Relaxed structures from a DFT study of a recoiling Ge atom in Ge (Fd-3m); bonded to 4 Ge, 144-atom cell at 0 K, 47° from pointing at a bonded neighbour, on a line that passes 1.5 Å from the Ge atom 4.5 Å ahead

They can include metastable forms, forms that only their symmetry keeps from distorting, and reference structures, such as a clean host or a free molecule. Many lattices were held, and may come from another functional. Learned potentials proposed many of the starting structures, and made any amorphous part.

A supercell after a recoil (144 Ge atoms), relaxed in r2SCAN:
144
Lattice="11.3572 -8.5179 -8.5179 11.3572 -8.5179 8.5179 -11.3572 -8.5179 -8.5179" pbc="T T T"
Ge 2.751 -17.008 -14.191
Ge 4.19 -18.429 -12.799
Ge 1.312 -15.593 -12.776
Ge 5.557 -16.991 -11.354
Ge -2.929 -14.198 -11.369
Ge 2.661 -14.124 -11.34
Ge -5.614 -11.44 -11.22
Ge -0.459 -11.175 -11.172
Ge 4.12 -15.559 -9.95
Ge 1.178 -12.671 -9.965
Ge 6.98 -18.426 -9.948
Ge -1.513 -15.601 -9.926
Ge 6.984 -12.739 -9.947
Ge -4.128 -12.769 -9.768
Ge -7.171 -9.914 -9.845
Ge -2.543 -11.124 -8.693
Ge 8.403 -22.696 -8.521
Ge 5.578 -19.882 -8.543
Ge 11.253 -19.849 -8.51
Ge 2.723 -16.991 -8.528
Ge 8.437 -17.031 -8.539
Ge -0.114 -14.164 -8.495
Ge 11.243 -14.18 -8.503
Ge 5.544 -14.144 -8.536
Ge 2.657 -11.319 -8.528
Ge 8.399 -11.332 -8.508
Ge 11.225 -8.499 -8.495
Ge 4.183 -18.42 -7.15
Ge 7.084 -15.503 -7.176
Ge -4.233 -9.966 -7.176
Ge 1.183 -9.873 -7.186
Ge 9.812 -24.109 -7.083
Ge 6.988 -21.276 -7.1
Ge 12.662 -21.269 -7.075
Ge 9.84 -18.431 -7.078
Ge 1.307 -15.593 -7.096
Ge 12.668 -15.596 -7.09
Ge -1.56 -12.746 -7.099
Ge 4.117 -12.728 -7.115
Ge 9.84 -12.736 -7.095
Ge 6.97 -9.917 -7.096
Ge 12.674 -9.898 -7.086
Ge 11.244 -22.702 -5.674
Ge 8.42 -19.883 -5.676
Ge 11.242 -16.99 -5.654
Ge 5.715 -16.923 -5.716
Ge -2.956 -14.176 -5.673
Ge 14.087 -14.171 -5.674
Ge 2.711 -14.149 -5.688
Ge 8.441 -14.142 -5.657
Ge -5.726 -11.326 -5.716
Ge -0.113 -11.343 -5.693
Ge 5.543 -11.331 -5.681
Ge 11.255 -11.321 -5.671
Ge -2.953 -8.477 -5.69
Ge 2.669 -8.516 -5.722
Ge 8.395 -8.503 -5.675
Ge -0.131 -5.67 -5.656
Ge 14.016 -19.835 -5.614
Ge 4.175 -15.515 -4.25
Ge -4.374 -12.762 -4.253
Ge 1.304 -12.737 -4.251
Ge 6.985 -12.739 -4.266
Ge 12.67 -12.744 -4.256
Ge -1.536 -9.914 -4.275
Ge 4.108 -9.919 -4.281
Ge 9.823 -9.914 -4.252
Ge -4.375 -7.071 -4.257
Ge 1.31 -7.086 -4.262
Ge 9.857 -21.271 -4.237
Ge 15.473 -21.263 -4.245
Ge 4.305 -18.481 -4.217
Ge 12.529 -18.462 -4.159
Ge -1.542 -15.59 -4.249
Ge 9.796 -15.607 -4.226
Ge 15.469 -15.609 -4.24
Ge 6.981 -7.094 -4.244
Ge 4.174 -4.316 -4.235
Ge 7.214 -18.376 -4.133
Ge 11.253 -14.176 -2.853
Ge 14.111 -11.33 -2.862
Ge 16.901 -19.844 -2.836
Ge 14.017 -17.026 -2.825
Ge 2.677 -16.945 -2.768
Ge 5.654 -14.191 -2.798
Ge 16.908 -14.188 -2.839
Ge -0.131 -14.149 -2.845
Ge -2.953 -11.326 -2.848
Ge 2.738 -11.347 -2.83
Ge 8.405 -11.335 -2.831
Ge -0.104 -8.511 -2.843
Ge 5.545 -8.512 -2.849
Ge 11.253 -8.501 -2.836
Ge -2.953 -5.66 -2.833
Ge 2.715 -5.684 -2.803
Ge -0.129 -2.83 -2.811
Ge 8.846 -17.196 -2.562
Ge 7.129 -15.679 -1.456
Ge 15.465 -18.434 -1.422
Ge 12.547 -15.673 -1.384
Ge 18.333 -15.597 -1.417
Ge 4.179 -12.764 -1.413
Ge 9.815 -12.774 -1.425
Ge 15.478 -12.778 -1.428
Ge -1.542 -12.737 -1.412
Ge 1.324 -9.915 -1.41
Ge 6.971 -9.921 -1.414
Ge 12.681 -9.924 -1.429
Ge -1.512 -7.077 -1.431
Ge 4.179 -7.073 -1.401
Ge 1.304 -4.241 -1.402
Ge 1.25 -15.52 -1.346
Ge 10.907 -17.173 -0.182
Ge 5.666 -16.998 0.023
Ge 16.907 -17.024 -0.008
Ge 2.756 -14.153 0.029
Ge 8.402 -14.18 0.028
Ge 14.045 -14.23 -0.033
Ge 5.549 -11.325 0.03
Ge 11.23 -11.332 -0.022
Ge 2.735 -8.486 0.014
Ge 8.399 -8.494 -0.003
Ge 5.614 -5.648 0.019
Ge 2.723 -2.837 0.03
Ge 4.178 -15.597 1.424
Ge 9.854 -15.607 1.408
Ge 15.475 -15.613 1.41
Ge 12.604 -12.825 1.363
Ge 6.981 -12.744 1.43
Ge 9.819 -9.918 1.416
Ge 6.984 -7.095 1.446
Ge 4.178 -4.24 1.434
Ge 4.104 -9.918 1.46
Ge 16.939 -14.211 2.814
Ge 14.031 -11.395 2.781
Ge 8.404 -11.331 2.848
Ge 11.227 -8.481 2.831
Ge 5.56 -14.157 2.855
Ge 5.542 -8.505 2.857
Ge 9.819 -12.752 4.268
Ge 6.975 -9.918 4.266
Ge 12.617 -9.912 4.27
Ge 8.396 -8.496 5.683
Ge 9.813 -9.907 7.107
